Relaxed structures: P42/nmc ZrO2(001) on I-42m Cu2HgSiTe4(110)

8 cells of ZrO2(001) on 2 of Cu2HgSiTe4(110), with [010] along [1-11]; the film is strained by +2.9% and −4.0% in the plane and +0.8% along its normal. The learned potential PET-MAD placed the film on the substrate, for up to three pairs of terminations. DFT then relaxed up to 6 Å on each side of the interface, with the rest of the substrate held and the rest of the film rigid, and the same atoms of each slab alone.

The interface (24 Cu, 12 Hg, 112 O, 12 Si, 48 Te and 56 Zr atoms), relaxed in r2SCAN+rVV10:
264
Lattice="7.3147 0 0 2.9304 13.9571 0 0 0 60.48" pbc="T T F"
Te 6.48 0.96 7.647
Te 4.288 7.938 7.647
Cu 4.273 0.499 8.498
Cu 2.081 7.477 8.498
Te 5.495 4.478 9.613
Te 3.303 11.456 9.613
Si 7.286 0.018 9.768
Si 5.094 6.997 9.768
Te 2.431 0.739 10.065
Te 7.554 7.718 10.065
Hg 3.092 3.498 10.429
Hg 8.215 10.477 10.429
Te 6.084 0.94 11.85
Te 3.892 7.918 11.85
Cu 6.084 3.532 11.941
Cu 3.892 10.51 11.941
Cu 1.551 6.949 12.127
Cu 6.673 13.927 12.127
Te 1.226 4.424 12.284
Te 6.348 11.402 12.284
Hg 0 0 14.236
Te 2.676 0.945 14.236
Si 2.561 3.489 14.236
Te 5.023 4.142 14.236
Hg 5.123 6.979 14.236
Te 7.798 7.924 14.236
Si 7.684 10.468 14.236
Te 2.83 11.121 14.236
Te 1.273 4.435 16.219
Te 6.396 11.413 16.219
Cu 3.657 0 16.4
Cu 6.219 3.489 16.4
Cu 1.465 6.979 16.4
Cu 4.027 10.468 16.4
Te 6.027 0.945 16.581
Te 3.835 7.924 16.581
Si 0 0 18.564
Te 2.461 0.653 18.564
Hg 2.561 3.489 18.564
Te 5.237 4.435 18.564
Si 5.123 6.979 18.564
Te 7.584 7.632 18.564
Hg 7.684 10.468 18.564
Te 3.045 11.413 18.564
Te 6.027 0.945 20.547
Te 3.835 7.924 20.547
Cu 3.657 0 20.728
Cu 6.219 3.489 20.728
Cu 1.465 6.979 20.728
Cu 4.027 10.468 20.728
Te 1.273 4.435 20.91
Te 6.396 11.413 20.91
Hg 0 0 22.892
Te 2.676 0.945 22.892
Si 2.561 3.489 22.892
Te 5.023 4.142 22.892
Hg 5.123 6.979 22.892
Te 7.798 7.924 22.892
Si 7.684 10.468 22.892
Te 2.83 11.121 22.892
Te 1.273 4.435 24.875
Te 6.396 11.413 24.875
Cu 3.657 0 25.057
Cu 6.219 3.489 25.057
Cu 1.465 6.979 25.057
Cu 4.027 10.468 25.057
Te 6.027 0.945 25.238
Te 3.835 7.924 25.238
Si 0 0 27.221
Te 2.461 0.653 27.221
Hg 2.561 3.489 27.221
Te 5.237 4.435 27.221
Si 5.123 6.979 27.221
Te 7.584 7.632 27.221
Hg 7.684 10.468 27.221
Te 3.045 11.413 27.221
Te 5.976 0.969 29.167
Te 3.805 7.906 29.227
Cu 6.367 3.501 29.335
Cu 3.936 10.46 29.41
Te 6.289 11.444 29.443
Cu 3.531 0.065 29.522
Te 1.434 4.455 29.55
Cu 8.664 7.053 29.504
Hg 0.428 0.044 31.109
Hg 5.57 6.819 31.101
Te 2.596 11.266 31.444
Si 2.79 3.51 31.511
Si 7.444 10.517 31.474
Te 5.341 4.073 31.597
Te 7.933 8.039 31.789
Te 2.874 0.983 31.879
Te 1.807 4.964 33.246
Te 6.038 11.691 33.151
Cu 3.888 10.379 33.296
Cu 7 3.51 33.37
O 4.28 2.815 35.046
O 7.494 2.676 35.075
O 4.167 6.358 35.066
O 3.744 9.696 35.071
O 7.723 9.755 35.116
O 3.637 13.249 35.057
O 7.65 13.42 35.137
O 7.522 6.359 35.158
Zr 4.083 4.564 35.99
Zr 7.415 11.581 35.965
Zr 0.594 0.985 36.087
Zr 4.334 1.128 36.106
Zr 7.752 4.564 36.054
Zr 3.945 7.982 36.139
Zr 7.601 8.085 36.129
Zr 3.748 11.522 36.073
O 2.447 1.07 36.917
O 2.282 4.549 36.948
O 5.597 11.537 36.915
O 5.905 4.557 36.951
O 2.113 8.001 37.043
O 5.761 8.077 37.036
O 9.232 11.53 36.96
O 6.136 1.063 37.105
O 4.191 2.8 37.714
O 7.856 2.854 37.692
O 7.666 6.234 37.742
O 3.999 6.299 37.712
O 3.837 9.823 37.704
O 7.495 9.787 37.739
O 3.641 13.252 37.701
O 7.288 13.269 37.722
Zr 2.381 2.826 38.651
Zr 6.056 2.806 38.656
Zr 2.188 6.314 38.683
Zr 5.851 6.282 38.66
Zr 5.69 9.78 38.673
Zr 9.346 9.807 38.656
Zr 5.491 13.277 38.653
Zr 9.126 13.289 38.673
O 2.264 1.063 39.661
O 5.932 1.07 39.721
O 5.744 4.547 39.693
O 2.098 4.55 39.689
O 5.57 8.028 39.696
O 1.904 8.059 39.705
O 5.381 11.538 39.675
O 9.042 11.527 39.695
O 3.982 2.81 40.322
O 7.663 2.813 40.307
O 3.81 6.302 40.316
O 7.485 6.299 40.318
O 3.651 9.79 40.311
O 7.265 9.793 40.328
O 3.45 13.28 40.315
O 7.115 13.28 40.312
Zr 0.628 1.073 41.348
Zr 4.285 1.073 41.348
Zr 4.103 4.562 41.348
Zr 7.761 4.562 41.348
Zr 3.921 8.051 41.348
Zr 7.579 8.051 41.348
Zr 3.74 11.54 41.348
Zr 7.397 11.54 41.348
O 2.456 1.072 42.359
O 6.114 1.072 42.359
O 2.275 4.561 42.359
O 5.932 4.561 42.359
O 2.093 8.051 42.359
O 5.75 8.051 42.359
O 5.569 11.54 42.359
O 9.226 11.54 42.359
O 4.196 2.818 42.921
O 7.853 2.818 42.921
O 4.014 6.307 42.921
O 7.671 6.307 42.921
O 3.832 9.796 42.921
O 7.489 9.796 42.921
O 3.65 13.285 42.921
O 7.308 13.285 42.921
Zr 2.366 2.815 43.934
Zr 6.023 2.815 43.934
Zr 2.184 6.304 43.934
Zr 5.842 6.304 43.934
Zr 5.66 9.794 43.934
Zr 9.317 9.794 43.934
Zr 5.478 13.283 43.934
Zr 9.135 13.283 43.934
O 2.455 1.071 45.002
O 6.112 1.071 45.002
O 2.273 4.56 45.002
O 5.931 4.56 45.002
O 2.091 8.05 45.002
O 5.749 8.05 45.002
O 5.567 11.539 45.002
O 9.224 11.539 45.002
O 4.191 2.817 45.522
O 7.849 2.817 45.522
O 4.01 6.306 45.522
O 7.667 6.306 45.522
O 3.828 9.795 45.522
O 7.485 9.795 45.522
O 3.646 13.284 45.522
O 7.304 13.284 45.522
Zr 0.628 1.073 46.59
Zr 4.285 1.073 46.59
Zr 4.103 4.562 46.59
Zr 7.761 4.562 46.59
Zr 3.921 8.051 46.59
Zr 7.579 8.051 46.59
Zr 3.74 11.54 46.59
Zr 7.397 11.54 46.59
O 2.456 1.073 47.569
O 6.114 1.073 47.569
O 2.275 4.563 47.569
O 5.932 4.563 47.569
O 2.093 8.052 47.569
O 5.75 8.052 47.569
O 5.568 11.541 47.569
O 9.226 11.541 47.569
O 4.196 2.818 48.207
O 7.853 2.818 48.207
O 4.014 6.308 48.207
O 7.671 6.308 48.207
O 3.832 9.797 48.207
O 7.489 9.797 48.207
O 3.65 13.286 48.207
O 7.308 13.286 48.207
Zr 2.364 2.814 49.182
Zr 6.022 2.814 49.182
Zr 2.183 6.303 49.182
Zr 5.84 6.303 49.182
Zr 5.658 9.793 49.182
Zr 9.316 9.793 49.182
Zr 5.476 13.282 49.182
Zr 9.134 13.282 49.182
O 2.478 1.071 50.191
O 6.136 1.071 50.191
O 2.297 4.56 50.191
O 5.954 4.56 50.191
O 2.115 8.05 50.191
O 5.772 8.05 50.191
O 5.59 11.539 50.191
O 9.248 11.539 50.191
O 4.224 2.813 50.921
O 7.882 2.813 50.921
O 4.043 6.302 50.921
O 7.7 6.302 50.921
O 3.861 9.792 50.921
O 7.518 9.792 50.921
O 3.679 13.281 50.921
O 7.337 13.281 50.921
Zr 0.662 1.069 51.9
Zr 4.319 1.069 51.9
Zr 4.138 4.558 51.9
Zr 7.795 4.558 51.9
Zr 3.956 8.047 51.9
Zr 7.613 8.047 51.9
Zr 3.774 11.537 51.9
Zr 7.431 11.537 51.9
O 2.49 1.072 52.815
O 6.147 1.072 52.815
O 2.308 4.561 52.815
O 5.966 4.561 52.815
O 2.127 8.05 52.815
O 5.784 8.05 52.815
O 5.602 11.54 52.815
O 9.259 11.54 52.815

The strained slab of P42/nmc ZrO2(001) alone (112 O and 56 Zr atoms), relaxed in r2SCAN+rVV10:
168
Lattice="7.3147 0 0 2.9304 13.9571 0 0 0 32" pbc="T T F"
O 4.227 2.828 7.131
O 7.885 2.828 7.132
O 4.046 6.317 7.131
O 7.704 6.317 7.131
O 3.864 9.806 7.131
O 7.522 9.806 7.131
O 3.683 13.296 7.132
O 7.34 13.296 7.132
Zr 0.661 1.084 8.116
Zr 4.318 1.084 8.116
Zr 4.136 4.573 8.116
Zr 7.794 4.573 8.116
Zr 3.955 8.062 8.116
Zr 7.612 8.062 8.116
Zr 3.773 11.551 8.116
Zr 7.431 11.551 8.116
O 2.488 1.081 9.023
O 6.146 1.081 9.023
O 2.307 4.57 9.023
O 5.964 4.57 9.023
O 2.126 8.059 9.023
O 5.783 8.059 9.023
O 5.601 11.548 9.023
O 9.259 11.549 9.023
O 4.214 2.825 9.775
O 7.871 2.825 9.775
O 4.032 6.314 9.775
O 7.689 6.314 9.775
O 3.85 9.803 9.775
O 7.508 9.803 9.775
O 3.669 13.293 9.774
O 7.326 13.293 9.775
Zr 2.41 2.832 10.713
Zr 6.067 2.832 10.714
Zr 2.228 6.321 10.713
Zr 5.885 6.321 10.714
Zr 5.704 9.81 10.713
Zr 9.361 9.81 10.714
Zr 5.522 13.299 10.714
Zr 9.18 13.299 10.713
O 2.237 1.081 11.726
O 5.895 1.08 11.726
O 2.056 4.57 11.726
O 5.713 4.569 11.726
O 1.874 8.059 11.726
O 5.531 8.059 11.726
O 5.35 11.548 11.726
O 9.007 11.548 11.726
O 3.961 2.827 12.392
O 7.618 2.827 12.392
O 3.78 6.316 12.392
O 7.436 6.316 12.392
O 3.597 9.805 12.392
O 7.255 9.805 12.392
O 3.416 13.295 12.392
O 7.073 13.295 12.392
Zr 0.681 1.089 13.411
Zr 4.338 1.089 13.411
Zr 4.157 4.579 13.411
Zr 7.814 4.579 13.411
Zr 3.975 8.068 13.411
Zr 7.632 8.068 13.411
Zr 3.793 11.557 13.411
Zr 7.45 11.557 13.411
O 2.51 1.089 14.422
O 6.167 1.089 14.422
O 2.328 4.578 14.422
O 5.985 4.578 14.422
O 2.146 8.067 14.422
O 5.804 8.067 14.422
O 5.622 11.557 14.422
O 9.279 11.557 14.422
O 4.249 2.834 14.985
O 7.906 2.834 14.985
O 4.067 6.323 14.985
O 7.724 6.323 14.985
O 3.885 9.813 14.985
O 7.543 9.813 14.985
O 3.704 13.302 14.985
O 7.361 13.302 14.985
Zr 2.419 2.832 15.997
Zr 6.077 2.832 15.997
Zr 2.238 6.321 15.997
Zr 5.895 6.321 15.997
Zr 5.713 9.81 15.997
Zr 9.371 9.81 15.997
Zr 5.531 13.3 15.997
Zr 9.189 13.3 15.997
O 2.508 1.088 17.065
O 6.166 1.088 17.065
O 2.327 4.577 17.065
O 5.984 4.577 17.065
O 2.145 8.066 17.065
O 5.802 8.066 17.065
O 5.62 11.556 17.065
O 9.278 11.556 17.065
O 4.245 2.833 17.585
O 7.902 2.833 17.585
O 4.063 6.323 17.585
O 7.721 6.323 17.585
O 3.881 9.812 17.585
O 7.539 9.812 17.585
O 3.7 13.301 17.585
O 7.357 13.301 17.585
Zr 0.681 1.089 18.653
Zr 4.338 1.089 18.653
Zr 4.157 4.579 18.653
Zr 7.814 4.579 18.653
Zr 3.975 8.068 18.653
Zr 7.632 8.068 18.653
Zr 3.793 11.557 18.653
Zr 7.45 11.557 18.653
O 2.51 1.09 19.632
O 6.167 1.09 19.632
O 2.328 4.58 19.632
O 5.985 4.58 19.632
O 2.146 8.069 19.632
O 5.803 8.069 19.632
O 5.622 11.558 19.632
O 9.279 11.558 19.632
O 4.249 2.835 20.27
O 7.906 2.835 20.27
O 4.067 6.324 20.27
O 7.725 6.324 20.27
O 3.885 9.813 20.27
O 7.543 9.813 20.27
O 3.704 13.303 20.27
O 7.361 13.303 20.27
Zr 2.418 2.831 21.245
Zr 6.075 2.831 21.245
Zr 2.236 6.32 21.245
Zr 5.893 6.32 21.245
Zr 5.712 9.809 21.245
Zr 9.369 9.809 21.245
Zr 5.53 13.299 21.245
Zr 9.187 13.299 21.245
O 2.532 1.088 22.254
O 6.189 1.088 22.254
O 2.35 4.577 22.254
O 6.007 4.577 22.254
O 2.168 8.066 22.254
O 5.826 8.066 22.254
O 5.644 11.556 22.254
O 9.301 11.556 22.254
O 0.621 2.83 22.985
O 4.278 2.83 22.985
O 4.096 6.319 22.985
O 7.754 6.319 22.985
O 3.914 9.808 22.985
O 7.572 9.808 22.985
O 3.733 13.298 22.985
O 7.39 13.298 22.985
Zr 0.715 1.085 23.963
Zr 4.373 1.085 23.963
Zr 4.191 4.575 23.963
Zr 7.848 4.575 23.963
Zr 4.009 8.064 23.963
Zr 7.667 8.064 23.963
Zr 3.828 11.553 23.963
Zr 7.485 11.553 23.963
O 2.543 1.089 24.878
O 6.201 1.089 24.878
O 2.362 4.578 24.878
O 6.019 4.578 24.878
O 2.18 8.067 24.878
O 5.837 8.067 24.878
O 5.655 11.556 24.878
O 9.313 11.556 24.878
